Relaxed point defects in Sr2Ca2As2O (I4/mmm)

Each is one defect in a periodic cell, named by the atoms that it adds and removes. Nearby atoms may have rearranged, and its site needn't be the most stable one. Unless it was free, the lattice is the bulk crystal's, which may come from another functional.

O in place of one Ca atom (As14Ca13O8Sr14, charge -2), loosely relaxed in r2SCAN+rVV10:
49
Lattice="9.1996 -4.5998 0 2.2999 6.8997 -8.0283 2.2999 6.8997 8.0283" pbc="T T T"
Ca 6.748 4.689 -7.952
As 4.594 4.621 -5.865
As 9.102 4.615 -5.787
Sr 11.488 2.42 -5.374
Sr 6.964 2.3 -5.267
Sr 6.915 6.915 -5.24
Sr 4.621 4.606 -2.698
Sr 9.23 4.59 -2.659
Sr 4.638 9.183 -2.666
Sr 9.319 -0.013 -2.597
As 2.411 2.327 -2.167
As 6.95 2.239 -2.072
As 11.54 6.748 -2.117
As 2.342 6.871 -2.089
As 6.942 6.879 -2.066
Ca 11.633 9.537 -0.066
Ca 11.542 4.594 0.038
Ca 9.359 6.959 0.022
O 4.641 9.174 0.048
Ca 6.939 9.158 0.019
O 9.266 9.265 -0.014
Ca 4.614 11.517 0.034
O 4.619 13.73 0.046
Ca 7.026 -0.149 0.146
O 4.598 0.041 0.104
O 9.246 0.106 0.097
Ca 2.209 0.299 0.053
Ca 4.765 2.29 0.058
Ca 9.252 2.307 0.073
Ca 2.246 4.354 0.067
O 4.629 4.583 0.052
O 9.24 4.633 0.062
Ca 6.95 4.666 0.051
Ca 4.558 6.863 0.051
As 6.948 6.908 2.136
As 6.958 2.331 2.17
As 2.345 6.906 2.182
As 11.529 6.915 2.182
As 2.451 2.307 2.267
Sr 9.264 -0.124 2.696
Sr 4.637 9.226 2.736
Sr 4.629 4.598 2.782
Sr 9.255 4.586 2.772
Sr 7.019 2.301 5.336
Sr 6.809 6.991 5.323
Sr 2.333 6.938 5.387
O 9.276 3.081 5.716
As 9.083 4.971 5.833
As 4.614 4.611 5.954

O in place of one Ca atom (As14Ca13O8Sr14, charge -4), loosely relaxed in r2SCAN+rVV10:
49
Lattice="9.1996 -4.5998 0 2.2999 6.8997 -8.0283 2.2999 6.8997 8.0283" pbc="T T T"
O 11.388 2.03 -7.334
As 4.622 4.497 -5.834
As 9.054 4.666 -5.785
Sr 6.781 6.915 -5.407
Sr 7.027 2.288 -5.287
Sr 11.312 2.125 -5.08
Sr 4.752 4.681 -2.764
Sr 9.215 4.658 -2.684
Sr 4.595 9.223 -2.691
Sr 9.129 -0.932 -2.341
As 2.77 2.509 -2.277
As 6.973 2.338 -2.086
As 6.925 6.942 -2.085
As 11.501 6.888 -2.11
As 2.395 6.963 -2.005
O 9.116 -3.143 -1.389
Ca 1.623 0.758 -0.152
Ca 11.946 9.919 -0.187
Ca 9.209 2.263 -0.115
Ca 6.904 -0.143 -0.008
O 9.2 0.027 0.022
O 4.615 0.057 0.04
Ca 4.693 2.304 -0.006
Ca 2.293 4.5 -0.018
O 9.226 4.639 -0.011
Ca 6.95 4.66 -0.002
Ca 4.587 6.886 0.038
O 9.212 9.262 0.01
O 4.649 4.617 0.082
Ca 11.516 4.568 0.076
Ca 9.426 7.008 0.061
O 4.619 9.172 0.069
Ca 6.924 9.16 0.059
Ca 4.594 11.49 0.125
As 6.932 2.274 2.099
As 2.301 6.878 2.05
As 6.925 6.899 2.09
As 2.426 2.388 2.245
As 11.432 6.677 2.335
Sr 9.178 -0.21 2.544
Sr 4.662 4.576 2.736
Sr 9.109 4.558 2.706
Sr 4.656 9.195 2.754
Sr 11.372 2.105 5.068
Sr 6.877 2.258 5.329
Sr 6.812 7.014 5.311
As 8.603 4.701 5.673
As 4.425 4.651 5.941
Ca 6.632 4.703 7.993

O in place of one Ca atom (As14Ca13O8Sr14, charge -3, atomic moments summing to 0.5 μB), loosely relaxed in r2SCAN+rVV10:
49
Lattice="9.1996 -4.5998 0 2.2999 6.8997 -8.0283 2.2999 6.8997 8.0283" pbc="T T T"
O 11.443 2.225 -7.852
As 4.635 4.432 -5.8
As 9.263 4.533 -5.809
Sr 6.89 6.813 -5.423
Sr 7.017 2.24 -5.3
Sr 2.384 6.766 -5.333
Sr 4.697 4.521 -2.694
Sr 9.274 4.534 -2.707
Sr 4.633 9.178 -2.676
Sr 9.179 -0.342 -2.62
As 2.486 2.361 -2.163
As 7.002 2.188 -2.094
As 2.37 6.848 -2.071
As 6.948 6.816 -2.101
As 11.54 6.899 -2.069
O 8.25 -2.353 -1.347
Ca 7.075 -0.469 -0.092
Ca 11.558 9.557 -0.134
Ca 4.625 2.126 0.039
Ca 9.213 2.191 -0.007
O 4.691 4.537 0.025
Ca 6.961 4.52 -0.012
O 9.262 4.546 -0.019
Ca 2.418 4.607 0.048
Ca 11.568 4.566 0.048
Ca 4.671 6.846 0.031
Ca 9.342 6.901 0.019
Ca 6.942 9.098 0.035
O 4.653 9.152 0.035
O 9.227 9.195 0.046
Ca 4.756 11.549 0.027
Ca 8.856 11.573 -0.036
O 4.831 -0.089 0.054
O 9.363 -0.079 0.139
Ca 9.78 -2.533 0.178
As 6.969 2.219 2.087
As 6.951 6.848 2.105
As 11.529 6.794 2.185
As 2.386 6.886 2.178
As 2.498 2.366 2.304
Sr 9.186 4.531 2.656
Sr 4.665 9.174 2.743
Sr 9.276 -0.024 2.751
Sr 4.718 4.549 2.788
Sr 6.83 2.173 5.244
Sr 6.779 6.915 5.391
Sr 2.395 7.051 5.498
As 8.673 4.551 5.598
As 4.521 4.476 5.874

As in place of one O atom (As15Ca14O6Sr14, charge -1), loosely relaxed in r2SCAN+rVV10:
49
Lattice="9.1996 -4.5998 0 2.2999 6.8997 -8.0283 2.2999 6.8997 8.0283" pbc="T T T"
As 4.643 4.551 -5.894
As 9.154 4.656 -5.891
Sr 6.867 2.294 -5.275
Sr 6.929 6.898 -5.277
Sr 2.299 6.899 -5.179
Sr 9.202 0.023 -2.763
Sr 4.617 4.594 -2.756
Sr 9.184 4.6 -2.758
Sr 4.596 9.176 -2.764
As 6.92 2.313 -2.121
As 2.372 2.358 -2.146
As 11.432 6.83 -2.145
As 2.305 6.894 -2.081
As 6.885 6.878 -2.118
Ca 9.208 -2.072 0.002
Ca 2.53 0.017 -0.009
O 4.721 0.012 -0.006
Ca 6.932 0.038 -0.002
O 9.23 0.123 -0.007
Ca 4.638 2.324 -0.004
Ca 9.204 2.342 -0.005
Ca 2.332 4.63 -0.002
O 4.621 4.585 -0.004
Ca 6.9 4.597 -0.004
O 9.18 4.61 -0.003
Ca 11.469 4.567 -0.004
Ca 4.598 6.854 -0.002
Ca 9.16 6.871 -0.004
O 4.571 9.072 -0.002
Ca 6.869 9.16 -0.005
O 9.079 9.184 -0.001
Ca 11.27 9.174 -0.002
Ca 4.593 11.267 -0.007
As 6.914 2.32 2.111
As 11.496 2.304 2.074
As 2.37 2.366 2.137
As 11.427 6.838 2.138
As 6.882 6.882 2.112
Sr 9.186 4.6 2.75
Sr 9.205 0.023 2.758
Sr 4.615 4.598 2.752
Sr 4.598 9.172 2.756
Sr 2.302 6.899 5.169
Sr 6.872 2.296 5.267
Sr 6.933 6.905 5.265
As 4.647 4.539 5.885
As 9.156 4.645 5.887
Ca 6.902 4.598 8.026
As 2.3 6.899 8.026

As in place of one Sr atom (As15Ca14O7Sr13, charge +1), loosely relaxed in r2SCAN+rVV10:
49
Lattice="9.1996 -4.5998 0 2.2999 6.8997 -8.0283 2.2999 6.8997 8.0283" pbc="T T T"
As 9.045 4.682 -5.905
As 4.36 4.744 -5.771
Sr 6.933 2.305 -5.251
Sr 6.888 6.985 -5.27
As 2.314 6.207 -4.996
Sr 9.235 4.568 -2.814
Sr 4.574 9.188 -2.797
Sr 4.643 4.561 -2.68
Sr 9.167 -0.091 -2.637
As 2.307 6.726 -2.37
As 2.318 2.301 -2.1
As 6.922 2.305 -2.108
As 6.919 6.902 -2.107
As 11.468 6.898 -2.073
Ca 9.154 6.928 -0.066
O 4.591 9.205 -0.064
Ca 4.611 11.556 -0.084
Ca 4.611 -2.268 -0.033
Ca 6.882 0.004 0.027
O 9.193 -0.013 0.039
Ca 4.613 2.309 0.021
Ca 9.176 2.294 0.007
Ca 2.306 4.544 0.017
O 4.625 4.621 -0.014
Ca 6.926 4.597 -0.008
Ca 11.529 4.669 0.026
Ca 4.65 6.903 -0.004
Ca 6.88 9.201 -0.037
O 4.556 0.016 0.052
Ca 2.232 0.082 0.089
O 9.25 4.623 0.056
O 9.187 9.224 0.119
Ca 11.542 9.256 0.097
Ca 9.176 -2.349 0.224
As 11.507 2.347 2.01
As 6.927 2.34 2.137
As 2.378 2.404 2.132
As 6.946 6.931 2.127
As 11.706 6.999 2.256
Sr 9.201 0.005 2.76
Sr 4.617 4.62 2.752
Sr 9.148 4.575 2.763
Sr 4.626 9.165 2.777
Sr 6.916 2.328 5.298
Sr 11.494 2.365 5.287
Sr 6.878 6.919 5.334
As 4.615 4.599 5.95
As 9.173 4.608 5.929
O 11.479 2.324 7.744

As in place of one Sr atom (As15Ca14O7Sr13, charge -1), loosely relaxed in r2SCAN+rVV10:
49
Lattice="9.1996 -4.5998 0 2.2999 6.8997 -8.0283 2.2999 6.8997 8.0283" pbc="T T T"
As 4.75 4.485 -5.946
As 9.235 4.645 -5.946
Sr 6.888 2.204 -5.296
Sr 6.914 6.877 -5.291
As 11.521 3.599 -5.078
Sr 9.285 0.055 -2.814
Sr 9.353 4.515 -2.76
Sr 4.504 4.67 -2.845
Sr 4.464 9.185 -2.719
As 2.328 2.284 -2.137
As 6.903 2.279 -2.146
As 6.883 6.865 -2.144
As 11.485 6.899 -2.081
As 2.298 6.843 -1.981
Ca 9.2 -2.363 -0.111
Ca 6.908 -0.013 -0.071
Ca 4.604 2.271 -0.092
Ca 6.893 4.567 -0.071
O 4.581 -0.032 0.022
O 9.19 -0.042 0.001
Ca 9.198 2.264 0.017
Ca 2.288 4.588 -0.009
O 4.587 4.563 0.046
O 9.181 4.553 -0.026
Ca 11.494 4.576 0.044
Ca 4.599 6.877 0.001
Ca 9.209 6.856 -0.02
O 4.606 9.189 0.046
Ca 6.911 9.169 -0.03
O 9.247 9.153 -0.001
Ca 2.231 -0.053 0.163
Ca 11.587 9.139 0.156
Ca 4.605 11.516 0.15
As 2.278 2.348 2.101
As 6.858 2.271 2.112
As 11.484 2.266 2.125
As 11.407 6.776 2.113
As 6.882 6.858 2.118
Sr 4.63 4.599 2.722
Sr 9.18 4.579 2.74
Sr 4.599 9.173 2.731
Sr 9.191 -0.001 2.763
Sr 6.94 2.266 5.326
Sr 2.298 6.821 5.284
Sr 6.86 6.863 5.301
As 4.612 4.544 5.908
As 9.187 4.592 5.894
O 2.317 6.855 7.704
Ca 6.903 4.55 7.975

As in place of one Sr atom (As15Ca14O7Sr13, charge -3), relaxed in r2SCAN+rVV10:
49
Lattice="9.1996 -4.5998 0 2.2999 6.8997 -8.0283 2.2999 6.8997 8.0283" pbc="T T T"
As 4.74 4.474 -6.031
As 9.065 4.736 -6.024
Sr 6.904 2.299 -5.328
Sr 6.9 6.897 -5.313
As 2.3 6.845 -4.031
Sr 9.383 0.181 -2.874
Sr 9.406 4.348 -2.904
Sr 4.412 4.825 -2.902
Sr 4.399 9.004 -2.877
As 11.49 6.841 -2.154
As 6.933 2.303 -2.15
As 2.309 2.352 -2.139
As 6.866 6.898 -2.149
As 2.3 6.903 -1.612
O 4.561 0.033 -0.116
Ca 6.895 -0.013 -0.083
Ca 4.609 2.333 -0.072
Ca 6.899 4.599 -0.135
Ca 9.189 6.866 -0.082
Ca 6.906 9.217 -0.08
O 9.241 9.17 -0.125
O 4.634 4.629 0.037
O 9.164 4.576 0.035
Ca 9.191 -2.329 0.076
O 9.187 -0.024 0.129
Ca 9.147 2.285 0.13
Ca 2.312 4.564 0.094
Ca 11.489 4.643 0.091
Ca 4.654 6.92 0.126
O 4.613 9.23 0.134
Ca 4.609 11.532 0.06
Ca 2.248 0.008 0.167
Ca 11.554 9.194 0.162
As 2.45 2.394 2.046
As 11.344 6.808 2.035
As 6.89 2.298 2.126
As 6.901 6.915 2.125
As 11.493 2.307 2.174
Sr 9.173 -0.083 2.718
Sr 4.637 4.562 2.722
Sr 9.161 4.65 2.727
Sr 4.63 9.309 2.727
Sr 6.952 2.292 5.295
Sr 11.499 2.306 5.304
Sr 6.847 6.918 5.303
As 4.593 4.593 5.878
As 9.214 4.604 5.876
O 2.302 6.904 7.781
Ca 6.902 4.602 7.968

As in place of one Sr atom (As15Ca14O7Sr13, charge -2, atomic moments summing to 0.5 μB), loosely relaxed in r2SCAN+rVV10:
49
Lattice="9.1996 -4.5998 0 2.2999 6.8997 -8.0283 2.2999 6.8997 8.0283" pbc="T T T"
As 4.677 4.475 -5.942
As 9.029 4.66 -5.932
Sr 6.863 2.237 -5.299
As 11.578 3.76 -5.289
Sr 6.927 6.894 -5.279
Sr 9.29 0.046 -2.8
Sr 9.398 4.461 -2.827
Sr 4.503 4.684 -2.824
Sr 4.436 9.129 -2.784
As 2.323 2.301 -2.131
As 6.911 2.26 -2.132
As 6.881 6.869 -2.128
As 11.484 6.866 -2.092
As 2.297 6.822 -1.924
Ca 9.188 -2.367 -0.077
Ca 4.604 2.278 -0.068
Ca 6.91 4.568 -0.087
O 4.557 -0.02 -0.016
Ca 6.89 -0.032 -0.04
Ca 9.206 2.254 0.034
O 9.191 4.546 -0.012
Ca 2.307 4.582 0.024
O 4.616 4.57 0.023
Ca 11.494 4.554 0.045
Ca 4.596 6.869 0.019
Ca 9.222 6.851 -0.036
O 9.236 9.149 -0.019
Ca 6.898 9.165 -0.044
Ca 9.172 11.461 -0.032
O 9.189 -0.059 0.052
O 4.598 9.177 0.051
Ca 4.598 11.499 0.094
Ca 2.2 -0.023 0.227
Ca 11.587 9.168 0.198
As 6.896 2.278 2.104
As 2.5 2.376 2.116
As 11.408 6.783 2.109
As 2.304 6.871 2.15
As 6.891 6.86 2.112
Sr 9.187 -0.024 2.744
Sr 4.656 4.588 2.743
Sr 9.179 4.571 2.74
Sr 4.602 9.176 2.727
Sr 6.96 2.259 5.327
Sr 2.3 6.819 5.286
Sr 6.828 6.86 5.324
As 4.607 4.53 5.907
As 9.183 4.602 5.898
O 2.301 6.84 7.681

As in place of one Ca atom (As15Ca13O7Sr14, charge +1), relaxed in r2SCAN+rVV10:
49
Lattice="9.1996 -4.5998 0 2.2999 6.8997 -8.0283 2.2999 6.8997 8.0283" pbc="T T T"
As 9.247 4.599 -5.953
As 4.603 4.62 -5.909
Sr 6.886 2.272 -5.301
Sr 11.488 2.32 -5.293
Sr 6.906 6.894 -5.308
Sr 9.2 -0.025 -2.721
Sr 4.615 4.628 -2.734
Sr 9.212 4.593 -2.722
Sr 4.581 9.214 -2.715
As 2.254 2.295 -2.088
As 6.89 2.291 -2.133
As 11.492 2.286 -2.12
As 6.903 6.895 -2.137
As 11.509 6.914 -2.125
O 9.2 -4.519 0
As 9.205 -2.326 0.002
Ca 6.914 -0.069 -0.005
O 4.602 -0.002 -0.002
O 9.201 -0.046 -0.002
Ca 2.298 0.065 -0.004
Ca 4.665 2.3 0.007
Ca 9.193 2.286 -0.005
Ca 2.293 4.54 -0.003
O 4.598 4.599 -0.002
Ca 6.902 4.617 -0.003
O 9.197 4.59 -0.008
Ca 11.498 4.603 -0.005
Ca 4.575 6.899 -0.006
Ca 9.22 6.903 -0.002
O 4.598 9.217 -0.001
Ca 6.894 9.184 -0.004
O 9.199 9.204 -0.002
Ca 11.498 9.25 -0.001
Ca 4.601 11.519 -0.003
Ca 9.138 11.499 -0.014
As 2.262 2.292 2.085
As 6.894 2.29 2.114
As 11.492 2.292 2.115
As 6.896 6.904 2.13
As 11.508 6.912 2.114
Sr 9.201 -0.023 2.711
Sr 4.615 4.635 2.725
Sr 9.216 4.588 2.713
Sr 4.588 9.21 2.716
Sr 6.884 2.262 5.288
Sr 11.491 2.325 5.3
Sr 6.903 6.902 5.308
As 4.6 4.613 5.907
As 9.235 4.588 5.942

As in place of one Ca atom (As15Ca13O7Sr14, charge -1), loosely relaxed in r2SCAN+rVV10:
49
Lattice="9.1996 -4.5998 0 2.2999 6.8997 -8.0283 2.2999 6.8997 8.0283" pbc="T T T"
Ca 6.704 4.636 -7.967
As 4.493 4.679 -5.962
As 8.842 4.599 -5.677
Sr 11.455 2.451 -5.37
Sr 6.836 6.914 -5.283
Sr 6.819 2.295 -5.231
Sr 4.646 4.626 -2.804
Sr 9.294 -0.077 -2.713
Sr 9.179 4.589 -2.685
Sr 4.594 9.219 -2.716
As 2.683 2.296 -2.373
As 6.995 2.246 -2.084
As 2.309 6.886 -2.148
As 6.908 6.917 -2.099
As 11.505 6.924 -2.147
As 9.018 -2.349 -0.243
O 9.193 -0.025 -0.06
Ca 2.258 0.274 -0.092
Ca 2.277 4.329 -0.081
O 4.59 0.004 -0.02
Ca 4.775 2.277 -0.047
Ca 9.218 2.255 -0.008
O 4.609 4.574 0
Ca 6.92 4.629 0.003
O 9.214 4.599 0.041
Ca 11.506 4.607 -0.031
Ca 4.527 6.859 -0.021
Ca 9.25 6.929 0.008
O 4.594 9.204 -0.042
Ca 6.877 9.162 -0.014
O 9.177 9.224 -0.027
Ca 4.591 11.545 -0.031
Ca 6.915 -0.194 0.106
Ca 11.469 9.389 0.107
As 6.931 2.289 2.137
As 11.492 2.286 2.097
As 6.917 6.865 2.098
As 11.483 6.928 2.107
As 2.357 2.302 2.151
Sr 9.189 -0.144 2.651
Sr 4.591 4.61 2.702
Sr 9.238 4.565 2.682
Sr 4.632 9.219 2.666
Sr 6.911 2.259 5.318
Sr 6.959 6.906 5.289
Sr 2.359 6.968 5.285
As 4.613 4.617 5.885
As 9.295 4.59 5.959
O 11.454 2.342 7.929

As in place of one Ca atom (As15Ca13O7Sr14, charge -3), loosely relaxed in r2SCAN+rVV10:
49
Lattice="9.1996 -4.5998 0 2.2999 6.8997 -8.0283 2.2999 6.8997 8.0283" pbc="T T T"
As 4.496 4.672 -5.948
As 8.828 4.584 -5.657
Sr 11.472 2.534 -5.401
Sr 6.86 2.281 -5.252
Sr 6.906 6.896 -5.274
Sr 4.631 4.619 -2.789
Sr 9.18 4.569 -2.67
Sr 4.62 9.23 -2.66
Sr 9.227 -0.239 -2.634
As 2.665 2.314 -2.382
As 7.01 2.231 -2.097
As 2.311 6.882 -2.139
As 6.908 6.901 -2.07
As 11.48 6.926 -2.145
As 9.2 -2.322 -0.001
Ca 6.963 -0.399 -0.009
O 4.602 -0.002 -0.004
O 9.24 -0.015 -0.006
Ca 2.246 0.393 -0.001
Ca 4.874 2.243 -0.009
Ca 9.229 2.233 -0.006
Ca 2.296 4.202 0.002
O 4.625 4.555 -0.006
Ca 6.929 4.644 -0.005
O 9.213 4.606 -0.003
Ca 11.499 4.605 -0.005
Ca 4.498 6.838 -0.003
Ca 9.299 6.962 -0.006
O 4.585 9.196 0.007
Ca 6.869 9.155 0
O 9.173 9.245 -0.004
Ca 11.498 9.588 -0.007
Ca 4.565 11.568 0.002
Ca 8.927 11.554 -0.001
As 7.002 2.228 2.089
As 2.313 6.887 2.132
As 6.899 6.897 2.063
As 11.473 6.926 2.135
As 2.666 2.314 2.387
Sr 9.232 -0.228 2.619
Sr 9.18 4.569 2.668
Sr 4.62 9.237 2.675
Sr 4.631 4.622 2.769
Sr 6.867 2.284 5.246
Sr 6.896 6.905 5.273
Sr 11.464 2.537 5.395
As 8.836 4.575 5.642
As 4.495 4.671 5.939
O 11.461 2.32 8.024

As in place of one Ca atom (As15Ca13O7Sr14, charge -2, atomic moments summing to 0.5 μB), loosely relaxed in r2SCAN+rVV10:
49
Lattice="9.1996 -4.5998 0 2.2999 6.8997 -8.0283 2.2999 6.8997 8.0283" pbc="T T T"
As 4.497 4.672 -5.941
As 8.825 4.591 -5.658
Sr 11.454 2.465 -5.364
Sr 6.872 6.915 -5.28
Sr 6.845 2.287 -5.245
Sr 4.646 4.613 -2.794
Sr 9.244 -0.167 -2.665
Sr 9.175 4.575 -2.671
Sr 4.605 9.229 -2.684
As 2.674 2.302 -2.379
As 7.002 2.228 -2.095
As 2.315 6.875 -2.132
As 6.902 6.912 -2.089
As 11.493 6.925 -2.136
Ca 2.261 0.321 -0.053
Ca 2.301 4.275 -0.053
O 9.171 -4.561 -0.012
As 9.202 -2.318 -0.002
Ca 6.946 -0.325 0.046
O 4.601 -0.001 -0.005
O 9.229 -0.033 0.007
Ca 9.216 2.239 0.001
Ca 4.838 2.257 -0.035
O 4.622 4.566 0.003
Ca 6.927 4.641 0.001
O 9.212 4.6 0.016
Ca 11.499 4.603 -0.004
Ca 4.517 6.852 -0.008
Ca 9.281 6.949 0.001
O 4.586 9.202 -0.021
Ca 6.872 9.158 -0.006
O 9.178 9.235 -0.01
Ca 11.495 9.519 0.047
Ca 8.962 11.542 0.029
Ca 4.579 11.561 -0.007
As 6.954 2.261 2.12
As 2.299 6.882 2.123
As 6.901 6.882 2.084
As 11.477 6.931 2.13
As 2.489 2.314 2.268
Sr 9.199 -0.161 2.662
Sr 4.6 4.606 2.731
Sr 9.195 4.572 2.683
Sr 4.625 9.226 2.667
Sr 6.896 2.296 5.286
Sr 6.928 6.887 5.276
Sr 11.498 2.465 5.354
As 9.014 4.586 5.757
As 4.54 4.645 5.904

Sr in place of one O atom (As14Ca14O6Sr15, charge +2), loosely relaxed in r2SCAN+rVV10:
49
Lattice="9.1996 -4.5998 0 2.2999 6.8997 -8.0283 2.2999 6.8997 8.0283" pbc="T T T"
Ca 6.911 4.55 -7.983
As 9.214 4.545 -5.883
As 4.66 4.598 -5.871
Sr 6.92 2.292 -5.243
Sr 6.897 6.852 -5.236
Sr 2.344 6.92 -5.098
Sr 4.592 4.608 -2.68
Sr 9.193 4.582 -2.669
Sr 4.607 9.106 -2.664
Sr 9.2 0.432 -2.534
As 2.328 2.285 -2.091
As 6.858 2.312 -2.052
As 6.904 6.846 -2.066
As 11.478 6.761 -1.993
As 2.319 6.92 -1.966
Ca 6.859 4.57 -0.052
Ca 9.196 -2.299 -0.008
Ca 2.327 -0.041 0.041
O 4.591 -0.041 -0.013
O 9.188 -0.002 0.048
Ca 4.583 2.264 0.041
Ca 6.955 9.128 -0.047
Ca 6.876 -0.033 0.057
Ca 11.495 4.542 0.137
Ca 2.296 4.571 0.089
O 4.578 4.564 0.068
O 9.162 4.559 0.135
Ca 9.215 6.839 0.091
Ca 4.601 6.858 0.085
O 4.641 9.141 0.124
O 9.236 9.14 0.06
Ca 11.495 9.154 0.061
Ca 9.178 2.293 0.192
Ca 4.618 11.381 0.183
As 6.902 6.853 2.138
As 6.837 2.219 2.161
As 2.278 2.265 2.153
As 2.292 6.851 2.222
As 11.529 6.859 2.258
Sr 8.753 4.546 2.702
Sr 5.049 9.163 2.701
Sr 9.138 -0.124 2.792
Sr 4.615 4.497 2.765
Sr 11.493 4.535 4.139
Sr 6.923 2.184 5.344
Sr 2.3 6.249 5.315
Sr 6.891 6.86 5.36
As 9.17 4.554 5.937
As 4.655 4.48 5.973

Sr in place of one O atom (As14Ca14O6Sr15, charge +4), loosely relaxed in r2SCAN+rVV10:
49
Lattice="9.1996 -4.5998 0 2.2999 6.8997 -8.0283 2.2999 6.8997 8.0283" pbc="T T T"
Ca 6.897 4.596 -8.004
As 9.269 4.543 -5.924
As 4.539 4.656 -5.923
Sr 6.748 2.271 -5.204
Sr 7.029 6.926 -5.214
Sr 2.304 6.895 -5.026
Sr 9.178 -0.029 -2.753
Sr 4.621 9.22 -2.756
Sr 4.641 4.626 -2.738
Sr 9.161 4.577 -2.74
As 6.866 2.278 -2.127
As 2.306 6.898 -2.094
As 6.939 6.911 -2.128
As 2.108 2.092 -2.027
As 11.693 7.104 -2.027
Ca 9.167 2.345 -0.059
Ca 2.328 4.625 -0.078
O 4.606 4.56 -0.061
O 9.194 4.631 -0.058
Ca 11.476 4.58 -0.074
Ca 4.631 6.854 -0.053
O 4.702 -0.018 0.038
Ca 6.919 0.062 -0.022
O 9.209 0.108 0.023
Ca 4.647 2.315 -0.039
Ca 6.9 4.595 -0.026
Ca 9.144 6.873 -0.024
O 4.591 9.099 0.028
Ca 6.877 9.13 -0.031
O 9.085 9.209 0.053
Ca 9.214 -1.973 0.219
Ca 2.601 0.02 0.223
Ca 4.608 11.19 0.179
Ca 11.171 9.16 0.276
As 2.3 6.899 1.757
As 2.259 2.275 2.105
As 6.916 2.324 2.136
As 6.877 6.869 2.14
As 11.552 6.921 2.106
Sr 4.661 4.521 2.676
Sr 9.161 4.641 2.693
Sr 9.154 0.083 2.774
Sr 4.656 9.142 2.76
Sr 2.382 6.867 4.454
Sr 6.946 2.323 5.303
Sr 6.866 6.863 5.3
As 9.364 4.421 6.008
As 4.44 4.767 6.005
Sr 11.436 2.339 7.177

Sr in place of one O atom (As14Ca14O6Sr15, charge +3, atomic moments summing to 0.2 μB), relaxed in r2SCAN+rVV10:
49
Lattice="9.1996 -4.5998 0 2.2999 6.8997 -8.0283 2.2999 6.8997 8.0283" pbc="T T T"
Ca 6.847 4.604 -7.979
As 9.175 4.568 -5.852
As 4.547 4.705 -5.918
Sr 6.828 2.369 -5.211
Sr 6.862 6.868 -5.207
Sr 11.45 2.332 -5.059
Sr 9.161 0.052 -2.656
Sr 4.601 4.662 -2.667
Sr 4.527 9.125 -2.672
Sr 9.145 4.604 -2.647
As 2.244 2.304 -2.1
As 6.928 2.335 -2.026
As 11.473 2.294 -1.986
As 6.844 6.897 -2.017
As 11.402 6.873 -2.014
Ca 4.59 2.273 -0.064
Ca 4.542 11.476 -0.07
Ca 9.169 -2.252 0.03
Ca 2.355 0.005 0.001
O 4.604 -0.008 -0.014
Ca 2.274 4.606 0.047
O 9.182 -0.022 0.078
Ca 9.166 2.295 0.099
O 4.564 4.558 0.088
Ca 6.863 4.593 0.076
Ca 11.436 4.594 0.074
Ca 4.562 6.897 0.133
Ca 9.126 6.896 0.085
O 4.543 9.245 0.078
Ca 6.843 9.193 0.064
O 9.119 9.212 0.077
Ca 6.898 -0.005 0.193
O 9.152 4.601 0.152
Ca 11.335 9.203 0.163
As 2.204 2.198 2.106
As 6.895 2.243 2.196
As 11.468 2.288 2.202
As 6.866 6.921 2.234
As 11.438 6.99 2.165
Sr 4.53 4.122 2.659
Sr 4.551 9.668 2.678
Sr 9.155 -0.092 2.804
Sr 9.139 4.617 2.776
Sr 4.574 6.893 4.092
Sr 10.912 2.272 5.245
Sr 6.814 2.256 5.362
Sr 7.353 6.901 5.451
As 4.51 4.591 5.932
As 9.176 4.568 6.041

Sr in place of one As atom (As13Ca14O7Sr15, charge +1), relaxed in r2SCAN+rVV10:
49
Lattice="9.1996 -4.5998 0 2.2999 6.8997 -8.0283 2.2999 6.8997 8.0283" pbc="T T T"
Ca 6.937 4.563 -7.93
As 4.633 4.488 -5.871
As 9.257 4.541 -5.796
Sr 2.253 6.36 -5.425
Sr 7 2.235 -5.2
Sr 6.805 6.874 -5.211
Sr 11.519 4.171 -3.729
Sr 9.087 -0.123 -2.675
Sr 4.626 4.531 -2.69
Sr 8.744 4.68 -2.597
Sr 5.095 9.291 -2.624
As 2.271 2.294 -2.052
As 11.522 6.777 -2.138
As 6.817 2.247 -2.031
As 6.894 6.902 -2.012
Ca 9.163 2.294 -0.057
Ca 4.639 11.415 -0.072
O 9.186 -0.006 0.027
O 4.567 4.591 0.037
O 9.168 4.564 -0.011
Ca 4.627 6.884 0.004
Ca 11.514 9.133 -0.005
O 4.643 9.158 -0.024
O 4.609 13.71 0.049
Ca 9.184 -2.346 0.131
Ca 2.311 -0.033 0.056
O 4.589 -0.031 0.141
Ca 6.876 -0.017 0.095
Ca 4.575 2.272 0.087
Ca 2.284 4.546 0.063
Ca 6.858 4.563 0.141
Ca 11.501 4.58 0.061
Ca 9.199 6.853 0.073
O 9.242 9.151 0.056
Ca 6.963 9.145 0.17
As 11.471 6.766 2.106
As 2.305 6.903 2.074
As 2.254 2.333 2.219
As 6.863 2.302 2.175
As 6.902 6.859 2.18
Sr 9.197 0.235 2.696
Sr 9.176 4.54 2.794
Sr 4.605 4.627 2.782
Sr 4.606 9.123 2.79
Sr 2.328 6.919 5.317
Sr 6.917 6.881 5.347
Sr 6.925 2.282 5.35
As 4.706 4.631 5.98
As 9.206 4.55 5.99
